Relaxed crystal structures

Ti4FeSiSb2 (I4/mcm), relaxed in PBE:
{"group": "I4/mcm", "cell": {"a": 10.323, "c": 5.039}, "sites": [["Fe", "4b", 0, 0.5, 0.25], ["Ti", "16k", 0.0766, 0.2083, 0], ["Si", "4a", 0, 0, 0.25], ["Sb", "8h", 0.1571, 0.6571, 0]]}

Ti5Ga3 (I4/mcm), relaxed in PBE:
{"group": "I4/mcm", "cell": {"a": 10.239, "c": 5.003}, "sites": [["Ti", "4b", 0, 0.5, 0.25], ["Ti", "16k", 0.078, 0.2228, 0], ["Ga", "4a", 0, 0, 0.25], ["Ga", "8h", 0.1641, 0.6641, 0]]}
